Relaxed surfaces of MnZn7V16O48 (C2/m)

Miller indices refer to the conventional cell with roughly a = 13.3 Å, b = 13.9 Å, c = 9.3 Å, beta = 110.5°. A slab's termination, or an adsorbate's site, needn't be the most stable one. Unless it was free, the lattice is the bulk crystal's, which may come from another functional.

A (001) slab (2 Mn, 96 O, 32 V and 14 Zn atoms, net moment 10 μB), relaxed in r2SCAN with the first 68 atoms held:
144
Lattice="9.6164 0 0 -0.4459 9.6061 0 0 0 31.9109" pbc="T T F"
O 5.774 0.995 11.947
O 3.258 3.413 11.943
O 0.726 5.814 11.947
O 7.799 8.169 11.934
O 8.538 1.365 12.952
O 6.008 3.759 12.958
O 3.477 6.176 12.958
O 0.968 8.592 12.952
V 5.102 0.305 13.313
O 3.427 1.07 13.299
V 2.59 2.713 13.307
O 0.91 3.473 13.299
V 0.068 5.11 13.313
O 7.998 5.854 13.303
V 7.151 7.491 13.317
O 5.477 8.26 13.303
O 1.301 1.363 14.278
V 9.235 2.115 14.269
O 8.394 3.753 14.277
V 6.714 4.506 14.262
O 5.869 6.147 14.272
V 4.19 6.915 14.262
O 3.359 8.559 14.277
V 1.685 9.323 14.269
O 5.814 1.042 14.619
O 3.295 3.451 14.616
O 0.771 5.856 14.619
O 7.876 8.25 14.613
O 8.57 1.414 15.629
O 6.052 3.815 15.634
O 3.531 6.223 15.634
O 1.015 8.627 15.629
Zn 7.245 0.002 15.955
Zn 4.718 2.415 15.955
Zn 2.194 4.825 15.955
Zn -0.334 7.238 15.955
O 3.381 1.018 16.277
O 0.86 3.425 16.277
O 7.958 5.826 16.281
O 5.451 8.22 16.281
O 6.141 1.384 17.292
O 3.617 3.789 17.294
O 1.098 6.198 17.292
O 8.206 8.596 17.297
V 2.722 0.325 17.648
O 1.043 1.093 17.639
V 0.198 2.734 17.648
O 8.134 3.487 17.634
V 7.293 5.125 17.642
O 5.611 5.877 17.633
V 4.781 7.523 17.642
O 3.107 8.287 17.634
O 8.531 1.386 18.608
V 6.843 2.13 18.598
O 6.002 3.767 18.612
V 4.322 4.528 18.604
O 3.484 6.17 18.612
V 1.81 6.935 18.598
O 0.989 8.586 18.608
V 8.931 9.356 18.594
O 3.435 1.065 18.953
O 0.904 3.481 18.953
O 7.99 5.875 18.959
O 5.498 8.254 18.959
O 6.186 1.426 19.964
O 3.654 3.827 19.968
O 1.137 6.245 19.964
O 8.284 8.677 19.977
O 5.391 3.116 7.495
O 0.342 7.934 7.5
O 3.03 5.702 7.648
O 8.091 0.904 7.656
Zn 6.622 4.405 8.055
Zn 1.569 9.229 8.054
O 1.416 1.304 8.592
O 8.336 3.876 8.579
O 5.98 6.077 8.597
O 3.272 8.664 8.589
V 7.496 0.295 8.989
O 5.769 0.976 8.969
V 4.904 2.593 9.021
O 3.266 3.424 9.004
V 2.47 5.113 9.005
O 0.745 5.821 9.006
V -0.158 7.413 9.021
O 7.802 8.2 8.971
V 2.002 2.119 9.921
O 1.12 3.701 9.909
V 9.104 4.484 9.92
V 6.55 6.886 9.931
O 5.673 8.464 9.935
V 4.057 9.27 9.921
O 3.704 1.35 9.969
O 8.269 6.151 9.973
O 5.76 3.457 10.164
O 0.651 8.318 10.176
O 8.243 1.057 10.32
O 3.223 5.9 10.313
O 1.394 1.414 11.306
O 8.422 3.814 11.287
O 5.939 6.155 11.303
O 3.354 8.631 11.294
Mn 9.594 0.026 11.616
Zn 7.144 2.359 11.606
Zn 4.535 4.846 11.613
Zn 2.125 7.145 11.617
Zn 4.787 0.095 20.294
Zn 2.377 2.394 20.297
Zn 9.385 4.881 20.305
Mn 6.934 7.214 20.295
O 0.972 1.085 20.608
O 8.107 3.427 20.624
O 5.518 5.826 20.604
O 3.112 8.215 20.617
O 3.689 1.34 21.598
O 8.285 6.183 21.591
O 1.152 3.783 21.746
O 5.815 8.528 21.735
O 8.26 1.089 21.938
O 3.207 5.891 21.942
V 0.362 0.354 21.98
V 7.424 2.756 21.991
O 5.792 3.539 22.002
V 4.91 5.121 21.99
V 2.409 7.576 21.99
O 0.793 8.382 21.976
O 6.167 1.419 22.905
V 4.441 2.127 22.906
O 3.646 3.816 22.907
V 2.008 4.647 22.89
O 1.143 6.264 22.942
V 9.032 6.945 22.922
O 8.281 8.646 22.94
V 6.624 9.433 22.89
O 0.932 1.163 23.314
O 8.193 3.365 23.332
O 5.496 5.936 23.318
O 3.194 8.182 23.322
Zn 0.29 2.835 23.856
Zn 4.897 7.617 23.857
O 3.882 1.538 24.263
O 8.438 6.336 24.255
O 1.521 4.125 24.416
O 6.124 8.912 24.411

A (001) slab (2 Mn, 96 O, 32 V and 14 Zn atoms, net moment 8 μB), relaxed in r2SCAN with the first 64 atoms held:
144
Lattice="9.6164 0 0 -0.4459 9.6061 0 0 0 31.5895" pbc="T T F"
O 5.774 0.995 11.947
O 3.258 3.413 11.943
O 0.726 5.814 11.947
O 7.799 8.169 11.934
O 8.538 1.365 12.952
O 6.008 3.759 12.958
O 3.477 6.176 12.958
O 0.968 8.592 12.952
V 5.102 0.305 13.313
O 3.427 1.07 13.299
V 2.59 2.713 13.307
O 0.91 3.473 13.299
V 0.068 5.11 13.313
O 7.998 5.854 13.303
V 7.151 7.491 13.317
O 5.477 8.26 13.303
O 1.301 1.363 14.278
V 9.235 2.115 14.269
O 8.394 3.753 14.277
V 6.714 4.506 14.262
O 5.869 6.147 14.272
V 4.19 6.915 14.262
O 3.359 8.559 14.277
V 1.685 9.323 14.269
O 5.814 1.042 14.619
O 3.295 3.451 14.616
O 0.771 5.856 14.619
O 7.876 8.25 14.613
O 8.57 1.414 15.629
O 6.052 3.815 15.634
O 3.531 6.223 15.634
O 1.015 8.627 15.629
Zn 7.245 0.002 15.955
Zn 4.718 2.415 15.955
Zn 2.194 4.825 15.955
Zn -0.334 7.238 15.955
O 3.381 1.018 16.277
O 0.86 3.425 16.277
O 7.958 5.826 16.281
O 5.451 8.22 16.281
O 6.141 1.384 17.292
O 3.617 3.789 17.294
O 1.098 6.198 17.292
O 8.206 8.596 17.297
V 2.722 0.325 17.648
O 1.043 1.093 17.639
V 0.198 2.734 17.648
O 8.134 3.487 17.634
V 7.293 5.125 17.642
O 5.611 5.877 17.633
V 4.781 7.523 17.642
O 3.107 8.287 17.634
O 8.531 1.386 18.608
V 6.843 2.13 18.598
O 6.002 3.767 18.612
V 4.322 4.528 18.604
O 3.484 6.17 18.612
V 1.81 6.935 18.598
O 0.989 8.586 18.608
V 8.931 9.356 18.594
O 3.435 1.065 18.953
O 0.904 3.481 18.953
O 7.99 5.875 18.959
O 5.498 8.254 18.959
O 8.173 0.981 7.607
O 5.821 3.519 7.612
O 3.246 5.978 7.612
O 0.601 8.21 7.607
Zn 9.397 2.295 8.328
Zn 7.064 4.844 8.329
Zn 4.511 7.281 8.329
Zn 1.857 9.494 8.328
O 6.149 6.441 8.628
O 1.48 1.55 8.677
O 8.695 3.977 8.659
O 3.57 8.87 8.659
O 3.445 3.608 8.809
V 7.556 0.405 9.05
O 5.931 1.266 8.99
V 5.112 2.881 8.97
V 2.641 5.24 8.97
O 0.99 5.983 8.99
V 0.054 7.567 9.05
O 8.083 8.467 9.13
O 8.424 6.253 9.841
O 5.856 8.704 9.841
O 3.795 1.556 9.99
O 1.378 3.863 9.99
V 2.213 2.318 10.195
O 8.331 1.256 10.29
O 5.813 3.66 10.279
V 9.378 4.722 10.27
O 3.387 5.976 10.279
V 6.824 7.148 10.262
O 0.869 8.38 10.29
V 4.282 9.587 10.27
O 1.427 1.495 11.399
O 8.519 3.879 11.411
O 6 6.285 11.421
O 3.479 8.69 11.411
Mn 0.046 0.048 11.686
Zn 7.147 2.474 11.734
Zn 4.644 4.865 11.71
Zn 2.14 7.254 11.734
O 6.16 1.379 19.9
O 3.664 3.837 19.938
O 1.092 6.218 19.9
O 8.184 8.572 19.859
Zn 4.7 0.141 20.39
Zn -0.077 4.702 20.39
O 0.975 1.021 20.5
O 8.065 3.489 20.504
Mn 6.897 7.224 20.45
O 3.112 8.218 20.504
Zn 2.353 2.465 20.582
O 5.673 5.943 20.626
O 8.123 6.501 21.533
O 6.117 8.416 21.533
O 3.733 1.424 21.634
O 1.25 3.795 21.634
O 8.449 1.191 21.861
O 0.798 8.495 21.861
V 7.539 2.838 22.009
V 2.486 7.663 22.009
O 5.828 3.57 22.063
O 3.296 5.988 22.063
V 0.424 0.444 22.219
V 4.974 5.211 22.16
O 6.296 1.375 22.867
V 4.558 2.215 22.943
V 2.001 4.656 22.943
O 1.082 6.353 22.867
O 3.704 3.88 22.984
V 9.048 7.073 22.97
V 6.646 9.366 22.97
O 8.306 3.607 23.143
O 3.218 8.465 23.143
O 8.417 8.817 23.249
O 1.226 1.284 23.27
O 5.685 5.955 23.333
O 8.445 6.364 24.22
O 5.966 8.731 24.22
O 4.108 1.636 24.329
O 1.444 4.18 24.329

A (111) slab (2 Mn, 96 O, 32 V and 14 Zn atoms, net moment 10 μB), relaxed in r2SCAN with the first 59 atoms held:
144
Lattice="9.6164 0 0 -1.8129 14.7849 0 0 0 27.6918" pbc="T T F"
O 8.245 1.349 11.146
V 3.168 11.054 11.171
O 1.489 10.426 11.613
Mn 0 0 11.733
V 7.597 2.71 11.868
O 1.306 7.739 11.879
O 1.217 4.798 11.963
O 1.414 1.604 12.219
O 5.923 2.078 12.308
V 4.636 3.731 12.296
O -0.441 13.436 12.32
Zn 2.64 6.417 12.44
V 0.644 9.103 12.584
O -0.64 10.758 12.57
O 3.962 14.172 12.584
O 3.881 11.221 12.661
O 4.063 8.041 12.917
O 3.977 5.097 13
O -1.036 8.485 13.014
V 7.289 10.15 12.998
Zn 5.283 12.836 13.145
V 5.102 0.748 13.285
O 3.805 2.408 13.272
O 8.404 5.797 13.292
O 8.322 2.856 13.363
O 6.725 14.462 13.615
O 3.427 0.12 13.722
V 2.13 1.785 13.714
O 6.631 11.521 13.692
Zn 0.112 4.463 13.856
V 7.739 7.163 13.982
O 6.448 8.832 13.971
O 1.445 12.212 13.999
O 1.35 9.264 14.079
O 1.544 6.089 14.328
O 1.461 3.147 14.407
O 6.057 6.549 14.416
V 4.768 8.212 14.41
Zn 2.772 10.896 14.552
O 1.301 0.457 14.687
O 5.897 3.859 14.696
V 0.777 13.58 14.693
O 5.814 0.918 14.775
O 4.195 12.527 15.024
O 4.1 9.579 15.104
O -0.903 12.959 15.133
V 7.422 14.628 15.121
Zn 7.245 2.543 15.247
V 5.227 5.222 15.389
O 3.93 6.886 15.381
O -1.087 10.27 15.412
O 8.436 7.329 15.489
O 8.652 4.151 15.74
O 8.57 1.209 15.811
V 2.256 6.259 15.818
Zn 0.262 8.955 15.958
O 6.581 13.307 16.089
O 1.583 7.619 16.519
V 4.901 12.688 16.519
O 5.863 0.972 6.824
O -0.924 14.359 7.277
O -0.574 7.402 7.815
O 8.361 1.509 7.968
O 3.789 5.673 8.084
V 6.505 1.342 8.215
V 9.401 0.189 8.36
O 1.835 13.737 8.523
O 6.434 13.691 8.537
O 1.972 8.028 8.636
O 5.841 2.793 8.747
Zn -0.005 13.287 8.688
Zn 4.849 4.358 8.986
V 2.863 6.632 9.114
V 0.176 7.536 9.186
O 6.422 11.139 9.228
O 6.005 0.064 9.403
O 6.37 5.557 9.397
O 1.36 5.789 9.404
V 5.772 12.57 9.747
O 0.782 0.276 9.794
O 1.164 3.224 9.78
V 2.669 14.065 9.914
O -0.446 8.922 9.962
Zn 7.986 10.361 9.982
O -0.436 11.962 9.98
O 4.039 12.324 9.987
O -0.743 6.226 10.287
Zn 2.254 1.816 10.409
V 0.479 4.579 10.497
O 3.875 9.722 10.48
O 3.679 0.602 10.603
O 3.7 6.817 10.574
O 3.938 3.627 10.781
O 8.416 3.982 10.82
V 7.18 5.709 10.797
O 1.995 12.723 11.031
Zn 5.045 8.319 11.19
O 6.405 13.05 11.224
O 6.53 7.088 11.508
O 6.574 9.877 11.512
V 0.314 12.12 11.644
O 6.316 4.352 11.815
O 3.577 4.616 15.976
V 7.858 11.618 16.157
O 1.48 13.827 16.177
O 3.399 1.892 16.316
Zn 4.894 0.678 16.548
O 1.709 10.557 16.474
O 6.196 11.059 16.649
O 6.099 5.538 16.795
O 1.443 4.979 16.887
V 2.714 3.273 16.999
O 6.073 8.334 16.976
O 6.242 2.176 17.135
V -0.229 4.382 17.206
O 4.196 14.031 17.207
Mn 7.433 7.111 17.304
O 1.012 2.717 17.416
O 4.094 11.369 17.607
O -0.943 11.835 17.557
O -0.818 8.35 17.832
V 5.359 9.744 17.763
O 0.875 0.009 17.883
O 8.638 5.729 17.873
Zn 0.293 13.363 17.854
V 2.323 10.851 17.999
O 3.683 9.077 18.284
O 8.538 3.204 18.356
O 3.443 3.454 18.446
O 1.786 12.362 18.468
V 0.154 1.403 18.557
V 7.058 2.325 18.611
O 7.959 0.916 19.032
O 4.316 6.282 19.03
O 1.286 9.89 19.104
O 6.136 9.891 19.114
Zn 4.91 4.56 19.151
V 0.311 8.414 19.218
O 1.609 7.196 19.289
V 3.34 7.647 19.409
O 6.079 3.196 19.688
O 0.847 1.635 19.941
O -0.511 8.368 20.558
O 3.638 8.112 20.885

A (111) slab (2 Mn, 96 O, 32 V and 14 Zn atoms, net moment 10 μB), relaxed in r2SCAN with the first 59 atoms held:
144
Lattice="9.6164 0 0 -1.8129 14.7849 0 0 0 27.6918" pbc="T T F"
O 8.245 1.349 11.146
V 3.168 11.054 11.171
O 1.489 10.426 11.613
Mn 0 0 11.733
V 7.597 2.71 11.868
O 1.306 7.739 11.879
O 1.217 4.798 11.963
O 1.414 1.604 12.219
O 5.923 2.078 12.308
V 4.636 3.731 12.296
O -0.441 13.436 12.32
Zn 2.64 6.417 12.44
V 0.644 9.103 12.584
O -0.64 10.758 12.57
O 3.962 14.172 12.584
O 3.881 11.221 12.661
O 4.063 8.041 12.917
O 3.977 5.097 13
O -1.036 8.485 13.014
V 7.289 10.15 12.998
Zn 5.283 12.836 13.145
V 5.102 0.748 13.285
O 3.805 2.408 13.272
O 8.404 5.797 13.292
O 8.322 2.856 13.363
O 6.725 14.462 13.615
O 3.427 0.12 13.722
V 2.13 1.785 13.714
O 6.631 11.521 13.692
Zn 0.112 4.463 13.856
V 7.739 7.163 13.982
O 6.448 8.832 13.971
O 1.445 12.212 13.999
O 1.35 9.264 14.079
O 1.544 6.089 14.328
O 1.461 3.147 14.407
O 6.057 6.549 14.416
V 4.768 8.212 14.41
Zn 2.772 10.896 14.552
O 1.301 0.457 14.687
O 5.897 3.859 14.696
V 0.777 13.58 14.693
O 5.814 0.918 14.775
O 4.195 12.527 15.024
O 4.1 9.579 15.104
O -0.903 12.959 15.133
V 7.422 14.628 15.121
Zn 7.245 2.543 15.247
V 5.227 5.222 15.389
O 3.93 6.886 15.381
O -1.087 10.27 15.412
O 8.436 7.329 15.489
O 8.652 4.151 15.74
O 8.57 1.209 15.811
V 2.256 6.259 15.818
Zn 0.262 8.955 15.958
O 6.581 13.307 16.089
O 1.583 7.619 16.519
V 4.901 12.688 16.519
O 5.809 0.948 6.833
O -1.008 14.327 7.252
O -0.577 7.411 7.819
O 8.294 1.502 7.985
O 3.782 5.71 8.056
V 6.451 1.342 8.216
V 9.315 0.145 8.337
O 6.308 13.663 8.482
O 1.789 13.743 8.568
O 5.791 2.809 8.726
O 1.964 8.043 8.653
Zn -0.06 13.358 8.745
Zn 4.871 4.404 8.895
V 2.854 6.642 9.113
V 0.17 7.544 9.191
O 6.408 11.12 9.205
O 5.944 0.1 9.436
O 6.381 5.575 9.375
O 1.358 5.787 9.398
V 5.744 12.547 9.731
O 0.664 0.148 9.774
O 1.144 3.219 9.793
O -0.453 8.93 9.965
Zn 7.959 10.347 9.972
O -0.448 11.957 10.012
O 4.007 12.325 9.988
V 2.63 14.082 9.953
O -0.746 6.234 10.289
Zn 2.463 2.081 10.543
V 0.469 4.583 10.501
O 3.873 9.719 10.482
O 3.628 0.599 10.649
O 3.697 6.809 10.57
O 3.891 3.594 10.781
O 8.405 3.993 10.821
V 7.177 5.716 10.786
O 1.967 12.724 11.074
Zn 5.039 8.322 11.197
O 6.391 13.042 11.194
O 6.525 7.089 11.497
O 6.575 9.88 11.51
V 0.297 12.111 11.646
O 6.292 4.35 11.789
O 3.567 4.611 15.949
V 7.858 11.617 16.163
O 1.481 13.827 16.172
O 3.401 1.889 16.298
O 1.711 10.56 16.474
Zn 4.898 0.688 16.557
O 6.198 11.063 16.646
O 6.068 5.501 16.808
O 1.45 4.982 16.89
V 2.72 3.273 16.988
O 6.041 8.344 16.953
O 6.248 2.175 17.131
V -0.225 4.387 17.209
O 4.199 14.036 17.202
Mn 7.438 7.132 17.307
O 1.025 2.714 17.415
O 4.098 11.38 17.605
O -0.941 11.835 17.561
O -0.776 8.389 17.817
V 5.352 9.743 17.757
O 0.868 0.008 17.868
O 8.64 5.721 17.883
Zn 0.289 13.367 17.862
V 2.323 10.865 18.001
O 3.67 9.096 18.284
O 8.551 3.194 18.352
O 3.466 3.459 18.424
O 1.795 12.384 18.459
V 0.157 1.405 18.554
V 7.065 2.328 18.609
O 7.961 0.919 19.038
O 4.312 6.3 19.008
Zn 4.936 4.587 19.101
O 1.296 9.926 19.121
O 6.141 9.871 19.105
V 0.315 8.447 19.219
O 1.608 7.221 19.298
V 3.34 7.662 19.409
O 6.09 3.217 19.673
O 0.858 1.625 19.936
O -0.537 8.394 20.542
O 3.654 8.119 20.883

A (010) slab (2 Mn, 96 O, 32 V and 14 Zn atoms, net moment 10 μB), relaxed in r2SCAN with the first 54 atoms held:
144
Lattice="9.2716 0 0 4.6855 12.4267 0 0 0 28.4948" pbc="T T F"
Zn 4.636 0 12.486
O 8.109 0.698 12.492
O 5.624 1.696 12.503
V 7.238 2.12 12.506
O 2.82 2.703 12.512
O 8.807 3.532 12.51
V 4.375 4.106 12.514
O 5.995 4.517 12.512
O 3.516 5.528 12.519
Zn 6.979 6.213 12.514
O 10.441 6.899 12.519
O 7.962 7.91 12.512
V 9.582 8.32 12.514
O 5.15 8.895 12.51
O 11.137 9.724 12.512
V 6.719 10.306 12.506
O 8.333 10.73 12.503
O 5.848 11.729 12.492
O 3.469 0.693 14.239
O 0.99 1.693 14.236
V 2.608 2.112 14.246
O 7.443 2.688 14.245
O 4.171 3.525 14.25
V 9.006 4.101 14.249
Zn 2.343 6.213 14.24
V 4.951 8.326 14.249
O 9.786 8.902 14.25
O 6.514 9.738 14.245
V 11.349 10.314 14.246
O 12.967 10.734 14.236
O 10.488 11.734 14.239
Zn 0 0 14.255
O 10.624 4.521 14.259
O 8.145 5.521 14.255
O 5.812 6.906 14.255
O 3.333 7.906 14.259
Zn 4.636 0 15.981
O 8.098 0.685 15.976
O 5.619 1.696 15.982
V 7.24 2.107 15.981
O 2.808 2.682 15.985
O 8.795 3.511 15.983
V 4.376 4.093 15.989
O 5.991 4.517 15.992
O 3.505 5.515 16.003
Zn 6.979 6.213 16.009
O 10.452 6.911 16.003
O 7.967 7.91 15.992
V 9.581 8.334 15.989
O 5.162 8.916 15.983
O 11.149 9.745 15.985
V 6.717 10.32 15.981
O 8.338 10.73 15.982
O 5.859 11.741 15.976
O 10.528 4.674 6.901
O 3.429 7.752 6.901
O 7.886 2.766 7.182
O 6.071 9.66 7.182
V 8.998 4.158 7.492
Zn 2.343 6.213 7.465
V 4.959 8.268 7.492
O 8.138 5.528 7.689
O 5.819 6.898 7.689
O 5.773 1.432 8.726
O 5.832 4.147 8.686
O 8.125 8.28 8.686
O 8.184 10.995 8.726
V 7.326 2.111 8.849
V 6.631 10.316 8.849
O 3.061 2.599 8.92
O 10.896 9.828 8.92
O 3.448 5.434 8.976
O 10.509 6.993 8.976
O 8.237 0.798 9.121
O 9.102 3.534 9.122
V 4.241 3.95 9.098
Zn 6.979 6.213 9.107
V 9.716 8.477 9.098
O 4.855 8.892 9.122
O 5.72 11.629 9.121
Zn 4.636 0 9.278
Mn 0 0 10.738
O 1.07 1.743 10.739
V 2.671 2.145 10.687
O 7.44 2.719 10.717
O 8.12 5.537 10.712
O 5.837 6.889 10.712
O 6.517 9.707 10.717
V 11.286 10.282 10.687
O 12.888 10.684 10.739
O 3.501 0.695 10.825
O 4.235 3.549 10.793
V 9.025 4.126 10.823
Zn 2.343 6.213 10.753
V 4.932 8.301 10.823
O 9.722 8.878 10.793
O 10.456 11.732 10.825
O 10.647 4.56 10.874
O 3.31 7.866 10.874
O 0.968 1.653 17.621
O 12.989 10.774 17.621
Zn 0 0 17.742
V 2.589 2.088 17.672
O 7.38 2.664 17.702
O 8.113 5.518 17.669
O 5.844 6.908 17.669
O 6.577 9.762 17.702
V 11.368 10.339 17.672
O 3.495 0.676 17.783
O 4.174 3.494 17.778
V 8.943 4.068 17.808
O 10.545 4.471 17.756
Mn 2.343 6.213 17.756
O 3.412 7.956 17.756
V 5.014 8.358 17.808
O 9.783 8.933 17.778
O 10.463 11.751 17.783
Zn 6.979 6.213 19.216
Zn 4.636 0 19.388
V 7.373 2.264 19.397
O 2.512 2.679 19.373
O 3.377 5.415 19.374
O 10.58 7.011 19.374
O 11.445 9.748 19.373
V 6.584 10.163 19.397
O 8.166 0.779 19.519
O 5.791 11.648 19.519
O 8.553 3.615 19.574
V 4.288 4.103 19.646
V 9.669 8.324 19.646
O 5.404 8.812 19.574
O 5.782 2.067 19.809
O 5.841 4.781 19.768
O 8.116 7.645 19.768
O 8.175 10.36 19.809
O 3.476 0.685 20.806
O 10.481 11.742 20.806
Zn 0 0 21.029
V 2.616 2.055 21.002
V 11.341 10.372 21.002
O 3.728 3.447 21.313
O 10.229 8.98 21.313
O 1.087 1.539 21.594
O 12.87 10.888 21.594

A (110) slab (2 Mn, 96 O, 32 V and 14 Zn atoms, net moment 10 μB), relaxed in r2SCAN with the first 77 atoms held:
144
Lattice="9.2716 0 0 2.3427 9.3267 0 0 0 34.3844" pbc="T T F"
V 9.582 4.242 12.137
O 7.962 3.97 12.445
Zn 2.343 1.551 12.559
O 8.333 8.441 12.657
O 9.786 5.922 12.876
V 6.719 8.161 12.975
O 8.145 1.078 13.065
O 1.169 3.291 13.194
V 4.943 5.544 13.299
O 11.137 7.777 13.413
O 3.325 5.261 13.615
Zn 6.979 2.838 13.709
O 1.353 0.409 13.809
O 5.15 7.224 14.03
V 9.006 0.137 14.128
O 3.516 2.378 14.217
O 5.808 4.599 14.356
V 9.582 6.844 14.462
O 6.514 9.079 14.557
O 7.962 6.569 14.767
Zn 2.343 4.139 14.871
O 5.995 1.709 14.975
O 9.786 8.526 15.185
V 4.375 1.434 15.28
O 8.149 3.679 15.386
O 10.441 5.901 15.525
V 4.951 8.141 15.614
O 8.807 1.055 15.712
O 3.333 7.869 15.933
Zn 6.979 5.44 16.033
O 1.36 3.018 16.126
O 2.82 0.501 16.329
V 9.014 2.735 16.443
O 3.516 4.987 16.548
O 5.812 7.2 16.677
V 7.238 0.118 16.767
O 4.171 2.357 16.866
O 7.967 9.164 17.085
Zn 2.343 6.728 17.183
O 5.995 4.309 17.297
O 7.447 1.8 17.49
V 4.375 4.037 17.605
O 8.145 6.277 17.71
O 10.452 8.507 17.837
V 2.622 1.424 17.911
O 8.807 3.651 18.03
O 0.997 1.164 18.202
Zn 6.979 8.046 18.361
O 10.624 5.614 18.458
O 2.82 3.1 18.65
V 9.006 5.327 18.764
O 3.505 7.577 18.878
O 3.464 0.464 18.985
V 7.238 2.707 19.08
O 4.171 4.944 19.194
O 5.624 2.422 19.394
Mn 0 0 19.505
O 5.991 6.904 19.615
O 7.443 4.383 19.815
V 4.376 6.619 19.93
O 8.15 8.862 20.025
O 8.109 1.75 20.132
V 2.608 4 20.245
O 8.795 6.227 20.36
Zn 4.636 1.28 20.648
O 0.99 3.713 20.551
O 10.617 8.163 20.808
O 2.808 5.676 20.979
V 8.993 7.903 21.099
O 1.163 0.82 21.173
O 3.469 3.049 21.3
V 7.24 5.29 21.405
O 4.167 7.527 21.52
O 5.619 5.018 21.712
Zn 9.272 2.599 21.826
O 3.648 0.162 21.924
V 4.376 9.209 22.243
O 6.659 4.051 7.003
O 5.276 1.735 7.541
O 8.031 2.059 8.129
V 6.527 2.927 8.089
O 1.175 2.873 8.396
O 10.465 5.703 8.432
O 8.281 8.404 8.417
V 4.965 0.404 8.654
O 5.674 9.298 8.841
O 3.385 4.241 9.091
Zn 9.224 6.912 9.099
V 1.786 4.319 9.234
V 9.307 1.872 9.47
O 0.93 0.42 9.739
O 6.099 3.779 9.687
O 5.513 6.758 9.689
Mn 4.536 8.405 10
O 5.486 1.145 10.125
O 7.945 5.762 10.112
V 6.35 5.589 10.518
O 8.084 1.672 10.604
O 9.897 3.338 10.578
O 10.145 7.874 10.721
V 4.928 2.856 11.046
O 1.769 5.338 11.012
O 3.322 2.462 11.204
O 3.464 7.452 11.244
Zn 6.973 0.363 11.452
O 5.028 4.615 11.661
V 1.896 6.945 11.692
O 5.806 9.083 11.921
O 6.41 6.473 12.169
O 5.679 2.195 12.34
O 5.772 2.069 22.036
O 7.499 6.963 22.214
O 8.186 4.371 22.451
V 2.674 6.58 22.639
O 8.847 8.89 22.653
Zn 4.681 3.622 22.892
O 10.371 6.21 23.077
O 8.402 1.606 23.217
V 6.711 1.397 23.287
O 2.894 8.241 23.368
O 3.651 5.622 23.625
V 7.405 8.068 23.673
O 1.811 0.887 23.809
O 5.765 7.945 24.003
O 6.336 3.273 24.121
Zn 9.239 5.007 24.137
O 1.386 3.602 24.339
O 3.826 2.533 24.412
O 5.458 0.519 24.553
O 8.171 7.135 24.837
V 2.155 2.262 24.906
Zn 4.672 6.68 25.017
V 2.828 9.215 25.095
O 10.492 8.955 25.502
V 6.623 3.976 25.638
O 8.253 4.381 25.669
O 5.683 5.34 25.822
O 0.844 1.393 25.92
O 3.68 8.045 25.909
V 4.725 1.52 26.09
Zn 8.787 8.578 26.061
O 3.173 1.947 26.592
O 5.933 2.646 26.676
O 5.067 0.133 26.998
